Relaxed surfaces of BaBi2O6 (P-31m)

Miller indices refer to the conventional cell with roughly a = 5.6 Å, c = 5.8 Å. A slab's termination, or an adsorbate's site, needn't be the most stable one. Unless it was free, the lattice is the bulk crystal's, which may come from another functional.

A (0001) slab (6 Ba, 12 Bi and 36 O atoms), relaxed in r2SCAN:
54
Lattice="5.6062 0 0 0 9.7103 0 0 0 33.1379" pbc="T T F"
Ba 0.093 0 8.391
O 1.632 2.781 9.495
O 1.632 6.929 9.495
O 2.257 0 9.559
O 4.534 1.792 9.634
O 4.928 4.855 9.599
O 4.534 7.918 9.634
Bi 0.012 3.263 10.741
Bi 0.012 6.448 10.741
Bi 2.789 1.645 10.813
Bi 2.789 8.066 10.813
O 3.88 3.033 11.948
O 0.757 4.855 11.927
O 3.88 6.677 11.948
O 3.432 0 11.983
O 1.043 1.857 11.983
O 1.043 7.853 11.983
Ba 5.599 0 13.685
Ba 2.807 4.855 13.677
O 2.135 0 15.381
O 4.538 1.85 15.383
O 1.738 3.009 15.385
O 4.939 4.855 15.384
O 1.738 6.701 15.385
O 4.538 7.861 15.383
Bi 2.802 1.618 16.569
Bi 0.001 3.237 16.569
Bi 0.001 6.473 16.569
Bi 2.802 8.092 16.569
O 3.47 0 17.754
O 1.065 1.846 17.752
O 3.871 3.005 17.755
O 0.668 4.855 17.757
O 3.871 6.705 17.755
O 1.065 7.864 17.752
Ba 5.603 0 19.461
Ba 2.81 4.855 19.453
O 2.046 0 21.211
O 4.529 1.822 21.19
O 1.76 2.998 21.155
O 4.977 4.855 21.155
O 1.76 6.712 21.155
O 4.529 7.888 21.19
Bi 0.014 3.21 22.325
Bi 0.014 6.5 22.325
Bi 2.791 1.593 22.397
Bi 2.791 8.118 22.397
O 3.482 0 23.539
O 3.875 3.063 23.504
O 3.875 6.647 23.504
O 1.171 2.074 23.643
O 0.546 4.855 23.578
O 1.171 7.637 23.643
Ba 2.71 4.855 24.747

A (0001) slab (3 Ba, 6 Bi and 18 O atoms), relaxed in r2SCAN with the first 9 atoms held:
27
Lattice="5.6062 0 0 -2.8031 4.8551 0 0 0 31.4332" pbc="T T F"
O 2.133 0 13.679
O -1.067 1.847 13.679
O 1.737 3.008 13.679
Bi 2.803 1.618 14.864
Bi 0 3.237 14.864
O 3.473 0 16.049
O 1.067 1.847 16.049
O -1.737 3.008 16.049
Ba 0 0 17.754
O 2.035 0 8.009
O -1.018 1.763 8.009
O 1.785 3.092 8.009
Bi 2.803 1.618 9.071
Bi 0 3.237 9.071
O 3.407 0 10.336
O 1.1 1.905 10.336
O -1.703 2.95 10.336
Ba 0 0 11.815
O 1.86 0 19.822
O -0.93 1.611 19.822
O 1.873 3.244 19.822
Bi 2.803 1.618 20.837
Bi 0 3.237 20.837
O 3.149 0 22.202
O 1.229 2.128 22.202
O -1.574 2.727 22.202
Ba 0 0 22.766

A (10-11) slab (3 Ba, 6 Bi and 18 O atoms), relaxed in r2SCAN:
27
Lattice="5.6062 0 0 2.8031 7.548 0 0 0 25.6479" pbc="T T F"
O 4.466 0.127 7.939
O 3.384 3.104 7.99
Bi 2.864 1.32 8.633
O 4.589 7.033 8.715
Ba 5.454 4.405 9.128
O 1.004 1.971 9.434
Bi 5.61 0.114 9.678
O 2.173 5.68 10.158
O 3.909 1.18 10.416
O 4.55 4.527 11.627
O 3.515 7.506 11.67
Bi 2.8 5.589 12.179
O 1.736 3.794 12.529
Ba 2.803 1.302 12.824
O 6.674 6.358 13.119
Bi 5.61 4.563 13.469
O 4.895 2.646 13.978
O 3.859 5.625 14.021
O 1.697 1.424 15.232
O 6.237 4.472 15.49
Bi 5.603 2.49 15.97
O 4.602 0.633 16.214
Ba 2.956 5.747 16.52
O 3.82 3.119 16.933
Bi 2.742 1.284 17.015
O 1.141 2.477 17.709
O 5.025 7.048 17.658

A (2-1-12) slab (6 Ba, 12 Bi and 36 O atoms), relaxed in r2SCAN with the first 20 atoms held:
54
Lattice="8.0517 0 0 0 9.7103 0 0 0 27.872" pbc="T T F"
O 0.23 3.008 11.924
O 0.23 6.702 11.924
Bi 6.222 3.237 12.345
Ba 2.196 4.855 12.345
Bi 6.222 6.474 12.345
O 4.163 3.008 12.767
O 4.163 6.702 12.767
O 3.887 0 13.051
O 6.606 4.855 13.651
O 6.33 1.847 13.936
O 6.33 7.863 13.936
Ba 0.245 0 14.357
Bi 4.271 1.618 14.357
Bi 4.271 8.092 14.357
O 2.211 1.847 14.779
O 2.211 7.863 14.779
O 1.935 4.855 15.063
O 4.655 0 15.663
O 4.379 3.008 15.948
O 4.379 6.702 15.948
Bi 1.93 3.187 8.149
Bi 2.38 6.843 8.079
O 4.326 7.434 8.262
Ba 5.887 5.543 8.643
O 8.019 3.208 8.811
O 8.05 6.754 8.753
O 7.707 0.061 9.022
O 2.742 4.896 9.016
O 2.179 1.873 9.734
O 2.17 7.915 9.896
Bi 0.083 1.634 10.296
Bi 0.131 8.1 10.274
Ba 4.187 9.532 10.306
O 6.077 1.87 10.749
O 6.094 7.78 10.723
O 5.743 4.852 11.083
O 0.493 0.023 11.608
Bi 2.31 3.255 16.383
Ba 6.299 4.855 16.376
Bi 2.325 6.461 16.391
O 0.237 3.073 16.742
O 0.251 6.613 16.817
O 7.934 9.686 16.946
O 2.776 4.85 17.649
O 2.367 7.915 17.939
O 2.294 1.83 17.979
Bi 0.201 1.574 18.241
Ba 4.507 0.071 18.275
Bi 0.269 8.127 18.294
O 6.393 1.977 18.747
O 6.337 7.829 18.709
O 0.701 0.015 19.585
O 7.496 6.529 19.925
O 7.45 6.729 21.133

A (11-22) slab (6 Ba, 12 Bi and 36 O atoms), relaxed in r2SCAN:
54
Lattice="8.0517 0 0 0 9.7103 0 0 0 26.5482" pbc="T T F"
O 4.976 0 7.75
O 2.38 2.932 8.13
O 2.38 6.778 8.13
O 5.633 2.721 8.211
O 5.633 6.989 8.211
Ba 7.848 0 8.415
Bi 3.817 1.644 8.449
Bi 3.817 8.066 8.449
O 2.481 0 8.72
O 7.293 4.855 9.889
Ba 1.936 4.855 9.99
O 7.587 1.821 10.196
Bi 5.982 3.224 10.212
Bi 5.982 6.486 10.212
O 7.587 7.889 10.196
O 4.347 1.843 10.444
O 4.347 7.868 10.444
O 4.652 4.855 10.491
O 1.204 0 11.929
O 1.468 3.021 12.194
O 1.468 6.69 12.194
Bi 7.941 1.618 12.28
O 6.348 3.013 12.279
O 6.348 6.698 12.279
Bi 7.941 8.092 12.28
Ba 3.912 0 12.373
O 6.614 0 12.577
O 3.144 4.855 13.972
Ba 5.847 4.855 14.175
O 3.41 1.843 14.269
Bi 1.818 3.237 14.268
Bi 1.818 6.473 14.268
O 3.41 7.868 14.269
O 0.239 1.835 14.354
O 0.239 7.876 14.354
O 0.503 4.855 14.619
O 5.107 0 16.058
O 5.412 3.012 16.105
O 5.412 6.698 16.105
Bi 3.777 1.631 16.336
Bi 3.777 8.08 16.336
O 2.171 3.034 16.352
O 2.171 6.677 16.352
Ba 7.823 0 16.558
O 2.466 0 16.659
O 7.277 4.855 17.829
Bi 5.942 3.211 18.099
Ba 1.91 4.855 18.133
Bi 5.942 6.499 18.099
O 4.125 2.134 18.337
O 4.125 7.577 18.337
O 7.378 1.923 18.418
O 7.378 7.787 18.418
O 4.783 4.855 18.798
